Relaxed point defects in Zn4AgLiAl2O8 (Pm)

Each is one defect in a periodic cell, named by the atoms that it adds and removes. Nearby atoms may have rearranged, and its site needn't be the most stable one. Unless it was free, the lattice is the bulk crystal's, which may come from another functional.

One O vacancy (Ag4Al8Li4O31Zn16, charge +2), relaxed in r2SCAN:
63
Lattice="-5.437 -6.5586 5.1707 5.437 -6.5586 -5.1707 5.4513 -6.5586 5.2427" pbc="T T T"
O 4.472 -6.552 -3.424
Zn 3.668 -8.19 -2.679
Zn 3.64 -4.952 -2.638
O 6.711 -9.811 -0.864
O 1.21 -9.829 -0.829
O 1.198 -3.299 -0.819
O 3.667 -7.949 -0.711
O 3.628 -5.192 -0.679
O 3.609 -11.762 -0.644
O 9.085 -11.718 -0.59
O 0.808 -6.56 -0.594
Zn 1.715 -11.554 -0.08
Zn 7.219 -11.506 0.016
Zn 1.878 -8.2 -0.007
Al 4.484 -6.567 -0.011
Zn 1.824 -4.934 0.025
Ag 4.575 -9.847 0.105
O 4.492 -13.106 1.749
O -0.973 -6.568 1.811
O 4.448 -6.553 1.767
O 1.751 -11.348 1.918
O 1.742 -14.896 1.954
O 7.209 -14.908 2.007
O 7.196 -11.319 1.998
O 1.777 -8.346 1.955
O 1.776 -4.779 1.983
O -0.74 -3.318 2.132
Zn 3.641 -11.453 2.193
O -0.711 -9.833 2.308
Zn 3.605 -14.689 2.546
Li 0.875 -13.128 2.544
O 4.662 -9.866 2.494
Li 6.361 -13.11 2.575
Al 1.045 -9.847 2.573
Zn -1.836 -8.219 2.608
Zn 3.631 -8.12 2.64
Li 0.952 -6.544 2.612
Zn -1.802 -4.92 2.582
Zn 3.652 -4.934 2.622
Al 1.002 -3.281 2.554
Al 6.432 -16.357 2.671
Al 6.449 -9.859 2.674
O 1.491 -9.883 4.298
O 3.49 -14.1 4.459
O -1.83 -7.948 4.537
O -4.711 -6.581 4.537
O 0.735 -13.09 4.618
O 3.645 -7.939 4.589
O 0.767 -6.565 4.594
Ag 4.349 -10.111 5.089
Al -0.91 -6.582 5.132
Zn 1.734 -14.701 5.207
Ag -0.829 -9.855 5.249
Zn -3.699 -8.16 5.159
Zn 1.795 -8.134 5.214
Al 4.519 -6.553 5.217
Ag 4.433 -16.222 5.252
Zn 1.464 -11.476 5.318
Al 4.73 -13.37 5.373
O 1.752 -14.933 7.176
O 1.756 -11.304 7.207
O -0.755 -9.788 7.55
Li 0.863 -13.154 7.785

One O vacancy (Ag4Al8Li4O31Zn16, charge +1, atomic moments summing to 0.6 μB), relaxed in r2SCAN:
63
Lattice="-5.437 -6.5586 5.1707 5.437 -6.5586 -5.1707 5.4513 -6.5586 5.2427" pbc="T T T"
O 4.468 -6.559 -3.418
Zn 3.664 -8.197 -2.654
Zn 3.653 -4.946 -2.634
O 6.739 -9.816 -0.876
O 1.237 -9.829 -0.826
O 1.124 -3.292 -0.818
O 3.612 -11.761 -0.671
O 3.639 -7.901 -0.694
O 3.63 -5.17 -0.67
O 9.052 -11.812 -0.606
O 0.778 -6.541 -0.601
Zn 1.75 -11.538 -0.039
Zn 7.208 -11.509 0.023
Zn 1.817 -8.157 -0.004
Al 4.504 -6.539 -0.001
Zn 1.812 -4.93 -0.001
Ag 4.552 -9.828 0.058
O 4.474 -13.092 1.769
O -0.964 -6.558 1.787
O 4.456 -6.557 1.778
O 1.755 -14.891 1.949
O 7.203 -14.912 2.013
O 1.778 -11.339 1.958
O 7.206 -11.311 2.006
O 1.788 -8.345 1.971
O 1.773 -4.773 1.966
O -0.731 -3.289 2.132
O -0.718 -9.834 2.277
O 4.691 -9.838 2.361
Zn 3.65 -11.479 2.47
Al 1.003 -3.273 2.544
Zn 3.616 -14.694 2.57
Li 0.879 -13.123 2.552
Li 6.352 -13.111 2.586
Al 1.028 -9.838 2.572
Zn -1.797 -8.191 2.571
Zn 3.65 -8.139 2.648
Li 0.923 -6.552 2.589
Zn -1.789 -4.908 2.56
Zn 3.643 -4.945 2.617
Al 6.437 -16.374 2.673
Al 6.449 -9.842 2.663
O 1.358 -9.858 4.318
O 3.528 -14.169 4.492
O -1.84 -7.931 4.521
O 0.759 -13.074 4.63
O 3.697 -8.055 4.625
O -4.702 -6.566 4.556
O 0.757 -6.574 4.615
Ag 4.249 -10.385 5.002
Zn -3.7 -8.167 5.148
Ag 4.396 -16.271 5.206
Zn 1.747 -14.702 5.21
Zn 1.737 -11.507 5.247
Zn 1.811 -8.143 5.214
Al -0.928 -6.566 5.152
Al 4.525 -6.611 5.223
Al 4.613 -13.077 5.287
Ag -0.829 -9.822 5.27
O 1.769 -14.921 7.183
O 1.755 -11.31 7.198
O -0.757 -9.805 7.58
Li 0.88 -13.124 7.782

One Zn vacancy (Ag4Al8Li4O32Zn15, charge -1, atomic moments summing to 0.9 μB), loosely relaxed in r2SCAN:
63
Lattice="-5.437 -6.5586 5.1707 5.437 -6.5586 -5.1707 5.4513 -6.5586 5.2427" pbc="T T T"
O 4.425 -6.577 -3.416
Zn 3.664 -8.221 -2.59
Zn 3.639 -4.945 -2.63
O 1.301 -9.855 -0.886
O 6.55 -9.833 -0.856
O 3.65 -11.759 -0.789
O 1.356 -3.275 -0.846
O 3.59 -5.282 -0.69
O 9.043 -11.714 -0.602
O 3.708 -8.054 -0.611
O 0.772 -6.588 -0.596
Zn 1.822 -11.545 0.004
Zn 7.168 -11.486 0
Zn 1.816 -8.184 -0.035
Al 4.516 -6.606 -0.014
Zn 1.772 -4.977 -0.002
Al 9.958 -13.061 0.062
Ag 4.368 -10.142 0.5
O 4.605 -13.232 1.676
O -0.876 -6.649 1.787
O 4.444 -6.498 1.759
O 1.541 -11.372 1.878
O 1.751 -8.364 1.946
O 1.748 -14.908 1.977
O 7.241 -14.936 2.002
O 7.201 -11.27 1.979
O 1.756 -4.76 1.97
O -0.757 -3.285 2.033
O -0.763 -9.831 2.374
Zn -1.794 -4.972 2.381
Zn 3.659 -14.621 2.547
Li 0.922 -13.065 2.535
O 4.76 -9.599 2.536
Li 6.255 -13.058 2.577
Al 1.016 -9.881 2.578
Zn -1.796 -8.174 2.569
Zn 3.578 -8.051 2.587
Li 0.9 -6.583 2.553
Zn 3.642 -4.89 2.603
Al 0.953 -3.274 2.553
Al 6.506 -9.78 2.666
O 1.316 -9.822 4.324
O 3.604 -14.439 4.522
O -1.847 -7.906 4.496
O -4.717 -6.568 4.544
O 0.773 -6.547 4.532
O 0.746 -13.126 4.592
O 3.594 -7.835 4.566
Ag 4.377 -9.816 4.885
O 3.664 -11.726 4.95
Zn 1.764 -14.741 5.146
Zn 1.762 -11.535 5.148
Al -0.907 -6.563 5.126
Ag -0.916 -9.866 5.238
Zn -3.667 -8.126 5.185
Zn 1.729 -8.13 5.222
Ag 4.59 -16.335 5.313
Al 4.562 -13.16 5.251
O 1.8 -14.878 7.132
O 1.722 -11.349 7.162
O -0.736 -9.812 7.538
Li 0.883 -13.101 7.748
Al 1.017 -9.849 7.798

One Al vacancy (Ag4Al7Li4O32Zn16, charge -3), relaxed in r2SCAN:
63
Lattice="-5.437 -6.5586 5.1707 5.437 -6.5586 -5.1707 5.4513 -6.5586 5.2427" pbc="T T T"
O 4.416 -6.559 -3.443
Zn 3.61 -8.18 -2.655
Zn 3.539 -5.011 -2.568
Al 6.414 -9.839 -2.54
O 1.343 -9.839 -0.975
O 6.649 -9.84 -0.801
O 1.277 -3.281 -0.836
O 3.658 -11.759 -0.718
O 3.658 -7.921 -0.716
O 0.718 -6.56 -0.664
O 9.085 -11.651 -0.611
O 3.565 -5.234 -0.598
Al 4.505 -13.107 0.03
Al 9.957 -13.034 0.023
Zn 1.801 -11.524 0.003
Zn 7.25 -11.497 0.046
Zn 1.801 -8.154 0.004
Al 4.504 -6.573 0.031
Zn 1.726 -4.993 0.029
Ag 4.438 -9.841 0.184
Ag -0.353 -9.839 0.427
O -1.024 -6.562 1.725
O 4.519 -13.153 1.793
O 1.862 -11.803 1.844
O 1.86 -7.877 1.844
O 4.519 -6.527 1.794
O 1.741 -14.941 1.99
O 7.193 -14.884 1.976
O 7.073 -11.361 2.012
O 1.74 -4.737 1.991
O -1.242 -9.84 2.32
O -0.757 -3.282 2.305
O 4.659 -9.839 2.448
Zn -1.828 -4.941 2.515
Zn 3.657 -14.748 2.582
Li 0.859 -13.144 2.569
Li 6.284 -13.121 2.581
Zn 3.523 -11.492 2.623
Zn 3.523 -8.184 2.623
Zn -1.898 -8.109 2.602
Li 0.857 -6.536 2.568
Zn 3.655 -4.932 2.582
Al 6.416 -9.839 2.673
O 1.587 -9.842 4.377
O -4.72 -6.561 4.506
O 3.648 -14.588 4.558
O 0.737 -13.174 4.614
O 3.636 -11.852 4.561
O -1.872 -7.887 4.573
O 3.636 -7.829 4.562
O 0.737 -6.508 4.613
Ag -0.565 -9.84 4.789
Zn 1.75 -11.548 5.115
Zn 1.75 -8.134 5.112
Zn 1.814 -14.743 5.217
Al 4.521 -13.205 5.192
Ag 4.418 -9.84 5.23
Zn -3.711 -8.126 5.199
O 1.754 -11.353 7.148
O 1.635 -14.877 7.182
O -0.741 -9.84 7.403
Al 0.995 -9.839 7.707
Li 0.848 -13.116 7.752

One Al vacancy (Ag4Al7Li4O32Zn16, charge -2, atomic moments summing to 0.9 μB), loosely relaxed in r2SCAN:
63
Lattice="-5.437 -6.5586 5.1707 5.437 -6.5586 -5.1707 5.4513 -6.5586 5.2427" pbc="T T T"
O 4.418 -6.552 -3.464
Zn 3.641 -8.186 -2.664
Zn 3.534 -5.039 -2.564
O 1.222 -9.84 -0.961
O 6.648 -9.84 -0.818
O 1.273 -3.281 -0.827
O 3.658 -11.735 -0.725
O 3.658 -7.945 -0.725
O 0.72 -6.549 -0.675
O 9.139 -11.592 -0.603
O 3.557 -5.261 -0.596
Al 4.504 -13.08 0.027
Al 9.96 -13.03 0.001
Zn 1.799 -11.525 -0.035
Zn 7.269 -11.487 0.017
Zn 1.798 -8.154 -0.035
Al 4.503 -6.6 0.028
Zn 1.72 -4.995 0.033
Ag 4.466 -9.839 0.197
Ag -0.374 -9.84 0.593
O -1.021 -6.57 1.706
O 4.511 -13.14 1.792
O 1.811 -11.71 1.829
O 1.811 -7.968 1.829
O 4.512 -6.538 1.792
O 1.765 -14.932 1.993
O 7.21 -14.875 2.007
O 7.123 -11.333 1.997
O 1.765 -4.747 1.994
O -0.735 -3.282 2.247
Li 0.869 -13.12 2.547
O 4.661 -9.84 2.46
Li 0.868 -6.559 2.546
Zn -1.797 -4.937 2.506
Zn 3.678 -14.758 2.574
Li 6.291 -13.107 2.581
Zn 3.506 -11.497 2.58
O -1.115 -9.841 2.572
Zn 3.506 -8.182 2.579
Zn -1.904 -8.083 2.606
Zn 3.679 -4.919 2.573
Al 0.993 -3.281 2.611
Al 6.418 -9.84 2.678
O 3.6 -11.878 4.526
O 3.6 -7.802 4.525
O -4.718 -6.571 4.496
O 3.703 -14.647 4.569
O 0.74 -13.184 4.617
O 1.428 -9.84 4.577
O -1.88 -7.86 4.574
O 0.74 -6.496 4.616
Ag -0.675 -9.84 4.785
Zn 1.832 -14.751 5.187
Al 4.524 -13.209 5.172
Zn 1.76 -11.596 5.163
Ag 4.356 -9.84 5.175
Zn -3.717 -8.125 5.204
Zn 1.76 -8.084 5.164
O 1.685 -14.905 7.167
O 1.773 -11.363 7.178
O -0.715 -9.838 7.238
Al 1.004 -9.839 7.698
Li 0.855 -13.13 7.751

One interstitial O atom (Ag4Al8Li4O33Zn16, charge -2), loosely relaxed in r2SCAN:
65
Lattice="-5.437 -6.5586 5.1707 5.437 -6.5586 -5.1707 5.4513 -6.5586 5.2427" pbc="T T T"
O 4.395 -6.676 -3.379
Zn 3.76 -4.884 -2.667
Zn 3.588 -8.249 -2.637
O 1.473 -9.848 -1.041
O 1.303 -3.288 -0.868
O 6.693 -9.816 -0.843
O 8.959 -11.662 -0.729
O 3.627 -7.942 -0.688
O 3.595 -5.234 -0.682
O 3.604 -11.744 -0.65
O 0.758 -6.586 -0.612
Zn 1.763 -8.222 -0.065
Al 4.497 -13.088 0.03
Zn 1.725 -11.496 0.048
Zn 7.189 -11.524 0.004
Al 4.494 -6.572 -0.04
Zn 1.791 -4.975 -0.042
Al 10.023 -12.795 0.127
Ag 4.505 -9.85 0.141
O -0.068 -11.058 0.967
O 4.433 -6.588 1.734
O 4.582 -13.107 1.804
O -0.982 -6.575 1.766
O 7.179 -14.926 1.887
O 1.731 -8.486 1.871
O 1.728 -4.787 1.934
O 1.741 -14.941 1.964
O 7.244 -11.298 1.98
O 2.021 -11.505 2.097
O -0.755 -3.348 2.313
Al 0.933 -10.062 2.422
O 4.762 -9.777 2.397
Zn 3.641 -14.706 2.488
Li 0.894 -13.136 2.537
Li 0.862 -6.626 2.543
Zn 3.628 -4.967 2.537
Li 6.409 -13.136 2.565
Al 6.508 -9.818 2.642
Zn 3.565 -8.17 2.636
Zn -1.86 -4.965 2.572
Al 0.986 -3.309 2.592
Zn 3.811 -11.489 2.713
Zn -1.812 -8.13 2.659
O -0.783 -9.709 2.9
O 1.531 -9.855 4.169
O 3.554 -14.334 4.452
O 3.645 -7.676 4.538
O -4.706 -6.561 4.485
O 0.742 -13.114 4.589
O -1.915 -7.848 4.632
O 0.709 -6.553 4.561
O 3.766 -11.669 4.673
Zn 1.829 -11.513 5.091
Zn 1.805 -8.157 5.077
Ag 4.429 -16.072 5.225
Zn 1.742 -14.702 5.194
Al 4.556 -13.104 5.239
Ag -0.719 -9.819 5.216
Zn -3.766 -8.123 5.158
Ag 4.494 -9.58 5.263
O 1.747 -11.37 7.077
O 1.782 -14.878 7.164
O -0.735 -9.835 7.459
Al 1.03 -9.862 7.708
Li 0.84 -13.126 7.752

One interstitial O atom (Ag4Al8Li4O33Zn16, charge -1, atomic moments summing to 0.9 μB), loosely relaxed in r2SCAN:
65
Lattice="-5.437 -6.5586 5.1707 5.437 -6.5586 -5.1707 5.4513 -6.5586 5.2427" pbc="T T T"
O 4.39 -6.689 -3.398
Zn 3.731 -4.938 -2.668
Zn 3.594 -8.262 -2.638
O 1.326 -9.838 -1.012
O 1.329 -3.283 -0.87
O 6.71 -9.824 -0.844
O 9.012 -11.637 -0.703
O 3.611 -7.939 -0.689
O 3.624 -5.215 -0.675
O 3.585 -11.733 -0.649
O 0.768 -6.58 -0.609
Zn 1.764 -8.219 -0.055
Al 4.503 -13.065 0.032
Zn 7.203 -11.528 -0.003
Al 4.501 -6.581 -0.037
Zn 1.795 -4.976 -0.035
Al 10.004 -12.871 0.103
Zn 1.729 -11.485 0.057
Ag 4.525 -9.843 0.132
O -0.031 -11.039 1.071
O 4.439 -6.583 1.735
O 4.585 -13.11 1.804
O -0.969 -6.558 1.757
O 7.187 -14.937 1.892
O 1.727 -8.488 1.891
O 1.747 -4.787 1.94
O 1.754 -14.936 1.968
O 7.252 -11.298 1.976
O 2.04 -11.476 2.108
O -0.742 -3.345 2.306
Al 0.945 -10.054 2.449
O 4.771 -9.776 2.394
Zn 3.651 -14.709 2.501
Li 0.901 -13.138 2.537
Li 0.876 -6.618 2.54
Zn 3.642 -4.959 2.54
Li 6.412 -13.146 2.567
Al 6.517 -9.815 2.639
Zn 3.579 -8.172 2.601
Zn -1.85 -8.061 2.643
Zn -1.849 -4.955 2.564
Al 0.999 -3.308 2.59
Zn 3.839 -11.491 2.697
O -0.829 -9.688 2.872
O 1.416 -9.875 4.226
O 3.591 -14.38 4.476
O 3.624 -7.698 4.51
O -4.699 -6.551 4.513
O 0.744 -13.121 4.58
O -1.902 -7.838 4.627
O 0.715 -6.548 4.565
O 3.751 -11.68 4.655
Zn 1.837 -11.541 5.109
Ag -0.8 -9.779 5.094
Zn 1.803 -8.156 5.089
Zn 1.746 -14.703 5.182
Al 4.563 -13.099 5.23
Zn -3.763 -8.125 5.172
Ag 4.431 -16.122 5.307
Ag 4.509 -9.599 5.25
O 1.751 -11.366 7.092
O 1.778 -14.869 7.156
O -0.741 -9.837 7.343
Al 1.01 -9.863 7.698
Li 0.838 -13.116 7.757

One interstitial Ag atom (Ag5Al8Li4O32Zn16, charge +1), relaxed in r2SCAN:
65
Lattice="-5.437 -6.5586 5.1707 5.437 -6.5586 -5.1707 5.4513 -6.5586 5.2427" pbc="T T T"
O 4.391 -6.539 -3.436
Zn 3.736 -8.278 -2.736
Zn 3.747 -4.807 -2.722
Li 2.422 -6.582 -1.556
O 1.242 -9.832 -0.897
O 1.243 -3.244 -0.903
O 3.505 -11.727 -0.775
O 6.675 -9.795 -0.824
O 3.541 -7.862 -0.754
O 3.524 -5.242 -0.763
O 9.003 -11.748 -0.651
O 0.819 -6.546 -0.48
Zn 1.703 -11.518 -0.018
Zn 7.16 -11.5 -0.03
Ag 4.442 -9.844 0.042
Al 4.501 -6.544 -0.045
Zn 1.757 -8.28 0.094
Zn 1.749 -4.809 0.083
O 3.919 -13.112 1.588
O -0.987 -6.537 1.702
O 4.438 -6.536 1.722
O 1.656 -14.93 1.938
O 1.66 -11.256 1.944
O 7.308 -11.163 1.938
O 7.27 -14.947 1.983
O 1.768 -8.3 2.02
O 1.764 -4.769 2.014
O 4.686 -9.818 2.32
O -0.736 -9.712 2.302
O -0.746 -3.367 2.29
Ag 5.942 -12.962 2.394
Li 0.868 -13.094 2.514
Zn -1.875 -8.111 2.469
Li 0.852 -6.537 2.536
Zn -1.884 -4.967 2.467
Zn 3.528 -14.773 2.578
Zn 3.529 -11.422 2.57
Al 0.988 -9.772 2.632
Al 6.438 -9.756 2.603
Zn 3.661 -8.131 2.594
Zn 3.662 -4.933 2.58
Al 0.978 -3.295 2.617
O 1.252 -9.821 4.361
O -1.923 -7.932 4.398
O 3.624 -14.446 4.508
O 0.72 -13.093 4.541
O 3.62 -11.763 4.501
O 3.561 -7.884 4.534
O -4.764 -6.537 4.55
O 0.637 -6.534 4.641
Al -1.092 -6.548 5.043
Zn -3.726 -8.113 5.15
Zn 1.768 -14.665 5.158
Al 4.532 -13.103 5.18
Zn 1.764 -11.523 5.161
Ag -0.989 -9.825 5.212
Ag 4.495 -9.807 5.24
Zn 1.72 -8.117 5.181
Al 4.461 -6.535 5.194
Ag 4.502 -16.397 5.256
O 1.698 -14.819 7.124
O 1.698 -11.329 7.122
O -0.754 -9.804 7.491
Li 0.849 -13.084 7.745
Al 0.996 -9.833 7.779

One interstitial Al atom (Ag4Al9Li4O32Zn16, charge +3), loosely relaxed in r2SCAN:
65
Lattice="-5.437 -6.5586 5.1707 5.437 -6.5586 -5.1707 5.4513 -6.5586 5.2427" pbc="T T T"
O 4.387 -6.617 -3.465
Zn 3.59 -4.953 -2.692
Zn 3.591 -8.156 -2.539
Al 6.503 -9.845 -2.422
O 1.199 -9.841 -0.882
O 1.299 -3.28 -0.894
O 9.03 -11.887 -0.655
O 6.734 -9.842 -0.705
O 3.642 -5.174 -0.735
O 3.562 -11.782 -0.591
O 3.561 -7.904 -0.587
O 0.713 -6.481 -0.621
Zn 1.658 -11.552 -0.099
Zn 1.656 -8.128 -0.101
Al 4.514 -6.529 -0.07
Zn 7.22 -11.564 0.047
Zn 1.862 -4.999 0.002
Ag 4.488 -9.844 0.101
Ag -0.212 -3.254 0.519
O 4.533 -13.224 1.709
O -1.05 -6.51 1.703
O 4.535 -6.461 1.711
O 1.704 -11.358 1.892
O 1.703 -8.326 1.891
O 1.765 -14.936 1.99
O 7.203 -14.923 1.984
O 7.117 -11.327 1.997
O 1.766 -4.753 1.992
Zn 3.528 -11.762 2.306
Zn 3.53 -7.928 2.297
O -0.752 -9.842 2.355
Li 0.816 -13.169 2.501
Al 0.99 -9.842 2.484
Zn -1.847 -8.173 2.475
Li 0.818 -6.517 2.5
O -0.752 -3.283 2.518
Zn 3.652 -14.776 2.599
Li 6.325 -13.098 2.608
O 4.511 -9.84 2.598
Al 6.383 -9.841 2.629
Zn -1.843 -4.969 2.628
Zn 3.652 -4.91 2.6
Al 3.493 -9.843 4.092
O 1.686 -9.843 4.175
O -1.785 -7.954 4.432
O 3.592 -14.355 4.514
O 0.739 -13.126 4.517
O 3.626 -11.575 4.497
O 3.627 -8.109 4.499
O 0.742 -6.557 4.516
O -4.72 -6.644 4.551
Al -0.92 -6.596 5.099
Ag 4.39 -16.399 5.244
Zn 1.782 -14.677 5.215
Al 4.498 -13.018 5.18
Ag -0.807 -9.845 5.176
Zn -3.561 -8.119 5.17
Al 4.501 -6.665 5.182
Zn 1.656 -11.621 5.255
Zn 1.658 -8.063 5.256
O 1.679 -14.915 7.165
O 1.768 -11.319 7.153
O -0.732 -9.843 7.438
Li 0.89 -13.143 7.779
Al 0.997 -9.842 7.791

O in place of one Li atom (Ag4Al8Li3O33Zn16, charge -1), loosely relaxed in r2SCAN:
64
Lattice="-5.437 -6.5586 5.1707 5.437 -6.5586 -5.1707 5.4513 -6.5586 5.2427" pbc="T T T"
O 3.736 -6.834 -3.55
Zn 3.67 -4.775 -2.551
Zn 3.549 -8.419 -2.447
O 1.334 -9.854 -0.883
O 1.345 -3.296 -0.864
O 6.786 -9.862 -0.841
O 3.627 -11.801 -0.668
O 3.633 -5.233 -0.659
O 9.078 -11.757 -0.639
O 3.638 -7.964 -0.574
O 0.769 -6.572 -0.625
Zn 1.763 -11.575 -0.002
Zn 1.761 -8.17 0.017
Al 4.54 -6.575 0.013
Zn 1.793 -4.983 -0.001
Zn 7.26 -11.542 0.054
Ag 4.624 -9.93 0.113
O -0.412 -12.53 1.699
O -0.948 -6.553 1.72
O 4.508 -13.119 1.795
O 4.449 -6.549 1.783
O 1.877 -15.106 1.878
O 1.922 -11.089 1.858
O 7.16 -14.98 1.997
O 7.248 -11.284 2.01
O 1.765 -8.241 1.983
O 1.742 -4.862 1.972
O 4.749 -9.826 2.385
O -0.68 -9.705 2.357
O -0.707 -3.36 2.35
Zn 3.641 -14.728 2.588
Li 6.398 -13.129 2.579
Zn 3.657 -11.509 2.597
Al 1.07 -9.759 2.6
Zn 3.665 -8.174 2.551
Zn -1.798 -8.109 2.582
Li 0.892 -6.56 2.58
Zn -1.81 -4.999 2.561
Zn 3.625 -4.97 2.595
Al 1.05 -3.345 2.597
Al 6.49 -9.817 2.654
O 1.356 -9.822 4.335
O 3.659 -14.471 4.537
O 3.669 -11.745 4.549
O -1.799 -7.919 4.533
O 3.677 -7.904 4.471
O -4.678 -6.585 4.472
O 0.779 -6.571 4.637
O 0.793 -13.134 4.8
Zn 1.812 -14.722 5.175
Al 4.549 -13.114 5.188
Zn 1.804 -11.534 5.159
Zn -3.665 -8.133 5.171
Zn 1.872 -8.146 5.212
Al -0.898 -6.572 5.193
Al 4.552 -6.542 5.201
Ag 4.578 -16.404 5.308
Ag -0.839 -9.844 5.259
Ag 4.587 -9.788 5.295
O 1.804 -14.905 7.174
O 1.784 -11.348 7.164
O -0.745 -9.878 7.554
Li 0.882 -13.132 7.693
Al 0.993 -9.896 7.811

O in place of one Li atom (Ag4Al8Li3O33Zn16, charge -3), loosely relaxed in r2SCAN:
64
Lattice="-5.437 -6.5586 5.1707 5.437 -6.5586 -5.1707 5.4513 -6.5586 5.2427" pbc="T T T"
Zn 3.783 -7.976 -2.61
Zn 3.778 -5.131 -2.602
O 5.027 -6.542 -2.078
O 9.095 -11.703 -1.007
O 1.193 -9.88 -0.806
O 6.826 -9.933 -0.803
O 1.196 -3.244 -0.809
O 3.611 -11.782 -0.626
O 0.722 -6.559 -0.632
O 3.544 -7.98 -0.541
O 3.552 -5.114 -0.511
Al 4.639 -6.551 -0.296
Ag 4.626 -9.834 0.01
Zn 1.713 -8.165 -0.032
Zn 1.714 -4.957 -0.028
Zn 1.745 -11.556 0.054
Zn 7.418 -11.634 0.132
O 8.844 -13.14 1.139
O 4.415 -6.569 1.602
O 4.511 -13.123 1.806
O -0.983 -6.56 1.762
O 1.953 -15.148 1.921
O 1.957 -11.087 1.915
O 1.659 -8.254 1.943
O 1.653 -4.869 1.948
O 7.215 -14.943 2.099
O 7.241 -11.297 2.095
Zn 3.643 -8.206 2.242
Zn 3.637 -4.934 2.242
O 4.769 -9.863 2.297
O -0.691 -9.845 2.369
O -0.694 -3.267 2.371
Zn 3.709 -14.749 2.622
Li 6.429 -13.13 2.584
Zn 3.707 -11.498 2.621
Al 1.066 -9.772 2.63
Zn -1.767 -8.19 2.601
Li 0.908 -6.563 2.608
Zn -1.765 -4.928 2.605
Al 1.063 -3.35 2.632
Al 6.473 -16.412 2.692
Al 6.481 -9.835 2.689
O 3.669 -7.99 4.158
O 1.398 -9.748 4.365
O -1.837 -7.886 4.539
O 3.712 -14.52 4.579
O 3.709 -11.725 4.575
O 0.767 -6.563 4.642
O -4.748 -6.562 4.705
Al 4.389 -6.567 4.87
Zn 1.859 -14.803 5.195
O 0.984 -13.12 5.245
Al 4.531 -13.12 5.23
Zn 1.86 -11.436 5.197
Ag -0.791 -9.809 5.184
Zn -3.695 -8.129 5.228
Al -0.9 -6.56 5.203
Zn 1.99 -8.048 5.311
Ag 4.451 -16.598 5.385
Ag 4.452 -9.654 5.385
O 1.845 -14.96 7.216
Li 0.886 -13.123 7.208
O 1.846 -11.282 7.218
O -0.679 -9.836 7.476

O in place of one Li atom (Ag4Al8Li3O33Zn16, charge -2, atomic moments summing to 0.9 μB), loosely relaxed in r2SCAN:
64
Lattice="-5.437 -6.5586 5.1707 5.437 -6.5586 -5.1707 5.4513 -6.5586 5.2427" pbc="T T T"
Zn 3.78 -8.071 -2.583
Zn 3.78 -5.05 -2.584
O 5.225 -6.561 -1.998
O 9.05 -11.735 -0.867
O 1.245 -9.864 -0.841
O 6.778 -9.889 -0.829
O 1.244 -3.259 -0.841
O 3.626 -11.783 -0.654
O 3.538 -7.962 -0.606
O 0.727 -6.561 -0.639
O 3.534 -5.163 -0.609
Al 4.583 -6.561 -0.218
Zn 1.762 -11.554 0.013
Zn 1.716 -8.161 -0.019
Zn 1.714 -4.961 -0.017
Zn 7.326 -11.566 0.089
Ag 4.581 -9.84 0.056
O 9.158 -13.119 1.416
O 4.381 -6.56 1.635
O -0.978 -6.562 1.738
O 4.511 -13.119 1.784
O 1.944 -15.138 1.882
O 1.944 -11.1 1.882
O 7.216 -14.944 2.03
O 7.214 -11.295 2.029
O 1.676 -8.259 1.954
O 1.676 -4.863 1.955
O -0.7 -9.855 2.344
O 4.746 -9.824 2.339
O -0.7 -3.267 2.344
Zn 3.626 -8.176 2.375
Zn 3.627 -4.943 2.375
Zn 3.694 -14.737 2.59
Li 6.42 -13.117 2.57
Zn 3.695 -11.501 2.59
Al 1.054 -9.788 2.604
Zn -1.765 -8.187 2.581
Li 0.892 -6.561 2.589
Zn -1.765 -4.936 2.58
Al 1.055 -3.333 2.604
Al 6.481 -16.408 2.663
Al 6.48 -9.831 2.663
O 1.34 -9.792 4.341
O 3.613 -7.945 4.304
O 3.688 -14.502 4.545
O 3.688 -11.739 4.545
O -1.81 -7.901 4.518
O -4.731 -6.561 4.642
O 0.779 -6.562 4.635
Al 4.427 -6.561 4.994
Zn 1.86 -14.794 5.194
O 0.933 -13.119 5.187
Al 4.529 -13.121 5.204
Zn 1.86 -11.445 5.194
Ag -0.859 -9.848 5.226
Zn -3.676 -8.127 5.184
Al -0.896 -6.563 5.182
Ag 4.508 -16.514 5.322
Ag 4.506 -9.727 5.321
Zn 1.889 -8.116 5.26
O 1.837 -14.943 7.197
O 1.837 -11.296 7.197
Li 0.883 -13.119 7.29
O -0.689 -9.854 7.509
